Relaxed structures: Pmmm KAuO2(010) on Imma Zn2SnO4(001) [spinel (100)]

2 cells of KAuO2(010) on 1 of Zn2SnO4(001), with [001] along [100]; the film is strained by +3.1% and +3.1% in the plane and −2.0% along its normal. The learned potential PET-MAD placed the film on the substrate, for up to three pairs of terminations. DFT then relaxed up to 6 Å on each side of the interface, with the rest of the substrate held and the rest of the film rigid, and the same atoms of each slab alone.

The interface (14 Au, 14 K, 76 O, 12 Sn and 24 Zn atoms), relaxed in r2SCAN+rVV10:
140
Lattice="5.9844 0 0 0 6.236 0 0 0 64" pbc="T T F"
Zn 2.978 4.676 7.014
O 5.98 0.123 7.263
O 5.983 2.992 7.264
Zn 1.309 1.557 7.405
Zn 4.669 1.558 7.399
O 2.989 0.202 7.452
O 2.989 2.913 7.451
Zn 5.981 4.676 8.129
O 1.63 4.675 9.488
O 4.353 4.677 9.491
Sn 2.992 0.018 9.562
O 1.607 1.558 9.564
O 4.376 1.558 9.565
Sn 2.992 3.098 9.561
Zn 0.001 1.558 10.763
O 2.992 3.232 11.595
O 2.992 6.123 11.595
Zn 1.496 4.677 11.689
Zn 4.488 4.677 11.689
O 0 3.224 11.816
O 0 6.13 11.816
Zn 2.992 1.559 12.632
O 1.399 4.677 13.848
O 4.585 4.677 13.848
Sn 0 0 13.854
O 1.399 1.559 13.86
O 4.585 1.559 13.86
Sn 0 3.118 13.854
Zn 2.992 4.677 15.076
O 0 0.106 15.892
O 0 3.013 15.892
Zn 1.496 1.559 16.019
Zn 4.488 1.559 16.019
O 2.992 0.106 16.146
O 2.992 3.013 16.146
Zn 0 4.677 16.962
Sn 2.992 0 18.184
O 1.593 1.559 18.178
O 4.391 1.559 18.178
Sn 2.992 3.118 18.184
O 1.593 4.677 18.19
O 4.391 4.677 18.19
Zn 0 1.559 19.406
O 2.992 3.224 20.222
O 2.992 6.13 20.222
Zn 1.496 4.677 20.349
Zn 4.488 4.677 20.349
O 0 3.224 20.476
O 0 6.13 20.476
Zn 2.992 1.559 21.292
Sn 0 0 22.514
O 1.399 1.559 22.519
O 4.585 1.559 22.519
Sn 0 3.118 22.514
O 1.399 4.677 22.508
O 4.585 4.677 22.508
Zn 2.992 4.677 23.736
O 0 0.106 24.552
O 0 3.013 24.552
Zn 1.496 1.559 24.679
Zn 4.488 1.559 24.679
O 2.992 0.106 24.805
O 2.992 3.013 24.805
Zn 0 4.677 25.622
Sn 2.982 0 26.842
O 1.595 1.559 26.807
O 4.378 1.559 26.819
Sn 2.981 3.118 26.842
O 1.596 4.677 26.843
O 4.384 4.677 26.846
Zn 0 1.559 28.013
O 2.993 3.215 28.879
O 2.992 6.138 28.879
Zn 4.521 4.677 28.959
O 0.043 3.209 29.072
Zn 1.532 4.677 29.055
O 0.043 6.145 29.073
Zn 2.945 1.559 29.972
O 4.636 4.677 31.026
Sn 5.941 0.022 31.1
O 4.573 1.559 31.143
Sn 5.942 3.096 31.098
O 1.341 1.559 31.263
O 1.288 4.677 31.256
K 3.224 4.658 32.962
O 5.569 0.001 33.323
O 5.57 3.114 33.322
Au 0.571 1.557 34.169
Au 0.516 4.676 34.207
O 1.554 3.127 34.982
O 1.553 6.224 34.983
K 3.211 1.556 36.237
K 2.776 4.674 36.707
O 4.607 0.003 38.096
O 4.607 3.107 38.095
Au 5.923 1.555 38.218
Au 5.905 4.673 38.225
O 1.228 3.118 38.329
O 1.227 6.228 38.33
K 2.922 1.551 39.952
K 2.922 4.669 39.952
Au 5.913 1.55 41.676
O 1.244 3.115 41.677
O 4.598 3.104 41.677
Au 5.913 4.668 41.676
O 1.244 6.233 41.677
O 4.598 6.222 41.677
K 2.922 1.551 43.402
K 2.922 4.669 43.402
Au 5.913 1.55 45.126
O 1.244 3.115 45.127
O 4.598 3.104 45.127
Au 5.913 4.668 45.126
O 1.244 6.233 45.127
O 4.598 6.222 45.127
K 2.922 1.551 46.852
K 2.922 4.669 46.852
Au 5.913 1.55 48.576
O 1.244 3.115 48.577
O 4.598 3.104 48.578
Au 5.913 4.668 48.576
O 1.244 6.233 48.577
O 4.598 6.222 48.578
K 2.922 1.551 50.302
K 2.922 4.669 50.302
Au 5.912 1.554 52.014
O 1.238 3.113 52.02
O 4.601 3.114 52.019
Au 5.912 4.673 52.014
O 1.238 6.23 52.021
O 4.601 6.231 52.02
K 2.923 1.554 53.636
K 2.925 4.672 53.942
Au 5.915 1.551 55.427
O 1.23 0.001 55.492
O 4.615 0.002 55.487
O 1.228 3.101 55.483
O 4.615 3.102 55.48
Au 5.914 4.67 55.485
K 2.928 1.567 56.922

The strained slab of Pmmm KAuO2(010) alone (14 Au, 14 K and 28 O atoms), relaxed in r2SCAN+rVV10:
56
Lattice="5.9844 0 0 0 6.236 0 0 0 38.4" pbc="T T F"
K 4.138 0.392 7.471
O 2.444 1.952 8.841
O 5.833 1.951 8.842
Au 1.146 3.517 8.849
O 2.443 5.083 8.847
O 5.833 5.083 8.848
Au 1.147 0.399 8.883
K 4.139 3.509 10.389
K 4.15 0.387 10.713
Au 1.159 0.384 12.307
O 2.468 1.944 12.303
O 5.834 1.944 12.302
Au 1.158 3.503 12.301
O 2.468 5.06 12.303
O 5.833 5.061 12.302
K 4.154 0.383 14.025
K 4.154 3.501 14.025
Au 1.161 0.383 15.75
Au 1.161 3.501 15.75
O 2.476 1.948 15.751
O 5.83 1.936 15.751
O 2.476 5.066 15.751
O 5.83 5.054 15.751
K 4.154 0.383 17.476
K 4.154 3.501 17.476
Au 1.161 0.383 19.2
O 2.476 1.948 19.201
O 5.83 1.936 19.201
Au 1.161 3.501 19.2
O 2.476 5.066 19.201
O 5.83 5.054 19.201
K 4.154 0.383 20.926
K 4.154 3.501 20.926
Au 1.161 0.383 22.65
Au 1.161 3.501 22.65
O 2.476 1.948 22.651
O 5.83 1.936 22.651
O 2.476 5.066 22.651
O 5.83 5.054 22.651
K 4.154 0.383 24.376
K 4.154 3.501 24.376
Au 1.16 0.387 26.088
O 2.47 1.945 26.095
O 5.833 1.945 26.094
Au 1.16 3.505 26.087
O 2.471 5.063 26.093
O 5.833 5.064 26.092
K 4.155 3.504 27.709
K 4.157 0.387 28.015
Au 1.162 3.502 29.501
Au 1.162 0.384 29.559
O 2.462 1.952 29.565
O 5.847 1.952 29.561
O 2.461 5.051 29.557
O 5.847 5.052 29.553
K 4.16 3.518 30.995

The interface (14 Au, 14 K, 76 O, 12 Sn and 24 Zn atoms), relaxed in r2SCAN+rVV10:
140
Lattice="5.9844 0 0 0 6.236 0 0 0 64" pbc="T T F"
O 1.336 4.676 7.406
O 4.644 4.676 7.402
O 1.316 1.557 7.468
O 4.663 1.557 7.467
Sn 5.982 3.121 7.615
Sn 5.983 6.23 7.614
Zn 2.992 4.674 8.583
O 5.979 0.104 9.621
Zn 1.52 1.557 9.614
Zn 4.455 1.558 9.609
O 5.981 3.012 9.621
O 2.989 0.082 9.736
O 2.988 3.032 9.737
Zn -0.001 4.676 10.647
O 1.601 1.558 11.781
O 4.383 1.558 11.783
Sn 2.993 3.117 11.787
O 1.602 4.675 11.827
O 4.38 4.677 11.827
Sn 2.992 6.235 11.787
Zn 0 1.559 13.011
O 2.992 3.224 13.827
O 2.992 6.13 13.827
Zn 1.496 4.677 13.954
Zn 4.488 4.677 13.954
O 0 3.224 14.08
O 0 6.13 14.08
Zn 2.992 1.559 14.897
Sn 0 0 16.119
O 1.399 1.559 16.124
O 4.585 1.559 16.124
Sn 0 3.118 16.119
O 1.399 4.677 16.113
O 4.585 4.677 16.113
Zn 2.992 4.677 17.34
O 0 0.106 18.157
O 0 3.013 18.157
Zn 1.496 1.559 18.283
Zn 4.488 1.559 18.283
O 2.992 0.106 18.41
O 2.992 3.013 18.41
Zn 0 4.677 19.226
Sn 2.992 0 20.448
O 1.593 1.559 20.442
O 4.391 1.559 20.442
Sn 2.992 3.118 20.448
O 1.593 4.677 20.454
O 4.391 4.677 20.454
Zn 0 1.559 21.67
O 2.992 3.224 22.486
O 2.992 6.13 22.486
Zn 1.496 4.677 22.613
Zn 4.488 4.677 22.613
O 0 3.224 22.74
O 0 6.13 22.74
Zn 2.992 1.559 23.556
Sn 0 0 24.778
O 1.399 1.559 24.784
O 4.585 1.559 24.784
Sn 0 3.118 24.778
O 1.399 4.677 24.772
O 4.585 4.677 24.772
Zn 2.992 4.677 26
O 0.005 0.11 26.812
O 0.003 3.005 26.807
Zn 1.517 1.546 26.922
Zn 4.487 1.558 26.944
O 3.015 0.093 27.082
O 3.001 3.012 27.061
Zn 0.013 4.671 27.844
Sn 2.984 0.001 29.131
O 1.576 1.567 29.053
O 4.362 1.564 29.092
Sn 2.942 3.155 29.088
O 1.603 4.7 29.059
O 4.413 4.661 29.124
Zn 5.928 1.061 30.208
Zn 5.099 4.054 31.03
O 2.845 0.289 31.149
O 3.077 3.451 31.162
O 0.051 5.688 31.372
O 0.137 2.498 31.551
Zn 1.813 4.951 31.68
Zn 1.971 1.931 31.808
K 4.513 0.704 32.982
O 2.273 5.01 33.799
O 2.32 1.928 33.895
Au 1.152 0.346 34.436
Au 1.084 3.474 34.39
O 5.895 5.054 34.84
O 5.945 1.895 34.955
K 4.031 3.493 35.899
K 4.258 0.364 36.358
O 2.479 1.935 37.781
O 2.477 5.04 37.763
Au 1.177 0.37 37.908
Au 1.164 3.486 37.9
O 5.855 5.051 38.025
O 5.858 1.923 38.052
K 4.156 0.371 39.629
K 4.156 3.489 39.629
Au 1.162 0.37 41.353
O 2.478 1.935 41.354
O 5.832 1.924 41.355
Au 1.162 3.488 41.353
O 5.832 5.042 41.355
O 2.478 5.053 41.354
K 4.156 0.371 43.079
K 4.156 3.489 43.079
Au 1.162 0.37 44.803
O 2.478 1.935 44.804
O 5.832 1.924 44.804
Au 1.162 3.488 44.803
O 5.832 5.042 44.804
O 2.478 5.053 44.804
K 4.156 0.371 46.529
K 4.156 3.489 46.529
Au 1.162 0.37 48.254
O 2.478 1.935 48.254
O 5.832 1.924 48.255
Au 1.162 3.488 48.254
O 5.832 5.042 48.255
O 2.478 5.053 48.254
K 4.156 0.371 49.979
K 4.156 3.489 49.979
Au 1.161 0.375 51.691
O 2.472 1.932 51.698
O 5.834 1.933 51.697
Au 1.161 3.493 51.691
O 2.472 5.051 51.697
O 5.835 5.052 51.696
K 4.157 3.492 53.313
K 4.158 0.374 53.619
Au 1.164 3.489 55.104
Au 1.164 0.372 55.163
O 2.463 1.939 55.169
O 5.848 1.94 55.164
O 2.462 5.039 55.16
O 5.849 5.04 55.157
K 4.161 3.505 56.599
